Relaxed surfaces of GaAlO3 (C2/m)

Miller indices refer to the conventional cell with roughly a = 12.0 Å, b = 3.0 Å, c = 5.7 Å, beta = 104.2°. A slab's termination, or an adsorbate's site, needn't be the most stable one. Unless it was free, the lattice is the bulk crystal's, which may come from another functional.

A (010) slab with F added as an adsorbate (10 Al, 1 F, 10 Ga and 30 O atoms, net moment 0.6 μB), relaxed in r2SCAN with the first 30 atoms held:
51
Lattice="5.7238 0 0 2.7669 11.6335 0 0 0 19.8486" pbc="T T F"
O 2.777 2.268 5.615
O 2.782 5.68 5.638
O 5.709 5.953 5.638
O 5.714 9.365 5.615
O 5.931 1.97 5.72
O 2.56 9.663 5.72
Ga 4.315 1.412 5.894
Ga 4.176 10.222 5.894
Al 2.843 4.021 6.022
Al 5.648 7.613 6.022
O 4.174 0.009 7.075
Al 1.316 1.842 7.121
Ga 5.692 4.873 7.081
Ga 2.799 6.76 7.081
Al 7.175 9.792 7.121
O 4.317 11.624 7.075
O 1.518 3.761 7.264
O 4.14 3.87 7.258
O 4.35 7.764 7.258
O 6.973 7.872 7.264
Ga 4.287 0.941 8.674
O 5.949 1.717 8.674
O 2.727 1.997 8.674
Al 2.924 3.934 8.674
O 2.77 5.779 8.674
O 5.72 5.854 8.674
Al 5.567 7.699 8.674
O 5.764 9.637 8.674
O 2.541 9.917 8.674
Ga 4.203 10.692 8.674
O 1.448 3.785 10.083
O 4.09 3.952 10.098
O 4.399 7.683 10.096
O 7.041 7.848 10.084
O 1.569 0.054 10.243
O 6.918 11.581 10.243
Al 1.183 1.852 10.307
Ga 5.661 4.878 10.256
Ga 2.829 6.756 10.255
Al 7.304 9.782 10.303
Al 2.792 3.997 11.312
Al 5.695 7.637 11.312
O 5.639 1.885 11.601
O 2.85 9.748 11.596
Ga 4.029 1.12 11.677
O 2.623 2.291 11.652
O 2.74 5.682 11.733
O 5.738 5.952 11.734
O 5.864 9.343 11.651
Ga 4.46 10.516 11.677
F 2.863 0 12.769

A (010) slab with F added as an adsorbate (10 Al, 1 F, 10 Ga and 30 O atoms, net moment 1 μB), relaxed in r2SCAN with the first 30 atoms held:
51
Lattice="5.7238 0 0 2.7669 11.6335 0 0 0 19.8486" pbc="T T F"
O 2.777 2.268 5.615
O 2.782 5.68 5.638
O 5.709 5.953 5.638
O 5.714 9.365 5.615
O 5.931 1.97 5.72
O 2.56 9.663 5.72
Ga 4.315 1.412 5.894
Ga 4.176 10.222 5.894
Al 2.843 4.021 6.022
Al 5.648 7.613 6.022
O 4.174 0.009 7.075
Al 1.316 1.842 7.121
Ga 5.692 4.873 7.081
Ga 2.799 6.76 7.081
Al 7.175 9.792 7.121
O 4.317 11.624 7.075
O 1.518 3.761 7.264
O 4.14 3.87 7.258
O 4.35 7.764 7.258
O 6.973 7.872 7.264
Ga 4.287 0.941 8.674
O 5.949 1.717 8.674
O 2.727 1.997 8.674
Al 2.924 3.934 8.674
O 2.77 5.779 8.674
O 5.72 5.854 8.674
Al 5.567 7.699 8.674
O 5.764 9.637 8.674
O 2.541 9.917 8.674
Ga 4.203 10.692 8.674
O 6.961 7.907 10.049
O 1.538 3.771 10.129
O 4.379 7.687 10.136
O 4.085 4.004 10.153
Ga 5.724 4.813 10.244
Ga 2.765 6.813 10.185
Al 7.186 9.819 10.206
Al 1.34 1.829 10.252
O 4.294 11.594 10.266
O 6.946 11.621 10.259
Al 5.704 7.657 11.337
Ga 4.287 1.384 11.481
O 2.691 2.11 11.536
Al 2.886 3.96 11.538
Ga 4.166 10.244 11.482
O 5.894 1.947 11.606
O 2.572 9.599 11.598
O 2.475 5.786 11.672
O 5.913 5.964 11.692
O 5.705 9.378 11.758
F 3.762 3.971 12.971

A (010) slab (10 Al, 10 Ga and 30 O atoms), relaxed in r2SCAN with the first 30 atoms held:
50
Lattice="5.7238 0 0 2.7669 11.6335 0 0 0 19.8486" pbc="T T F"
O 2.777 2.268 5.615
O 2.782 5.68 5.638
O 5.709 5.953 5.638
O 5.714 9.365 5.615
O 5.931 1.97 5.72
O 2.56 9.663 5.72
Ga 4.315 1.412 5.894
Ga 4.176 10.222 5.894
Al 2.843 4.021 6.022
Al 5.648 7.613 6.022
O 4.174 0.009 7.075
Al 1.316 1.842 7.121
Ga 5.692 4.873 7.081
Ga 2.799 6.76 7.081
Al 7.175 9.792 7.121
O 4.317 11.624 7.075
O 1.518 3.761 7.264
O 4.14 3.87 7.258
O 4.35 7.764 7.258
O 6.973 7.872 7.264
Ga 4.287 0.941 8.674
O 5.949 1.717 8.674
O 2.727 1.997 8.674
Al 2.924 3.934 8.674
O 2.77 5.779 8.674
O 5.72 5.854 8.674
Al 5.567 7.699 8.674
O 5.764 9.637 8.674
O 2.541 9.917 8.674
Ga 4.203 10.692 8.674
O 1.517 3.762 10.088
O 4.14 3.871 10.092
O 4.351 7.763 10.092
O 6.974 7.872 10.088
Al 1.313 1.841 10.229
Al 7.18 9.792 10.231
O 4.173 0.009 10.273
Ga 5.693 4.874 10.27
Ga 2.799 6.76 10.27
O 4.318 11.624 10.274
Al 2.843 4.023 11.329
Al 5.649 7.611 11.328
Ga 4.31 1.409 11.456
Ga 4.181 10.224 11.457
O 5.927 1.967 11.631
O 2.563 9.67 11.634
O 2.776 2.27 11.737
O 2.782 5.683 11.716
O 5.712 5.951 11.715
O 5.715 9.363 11.739
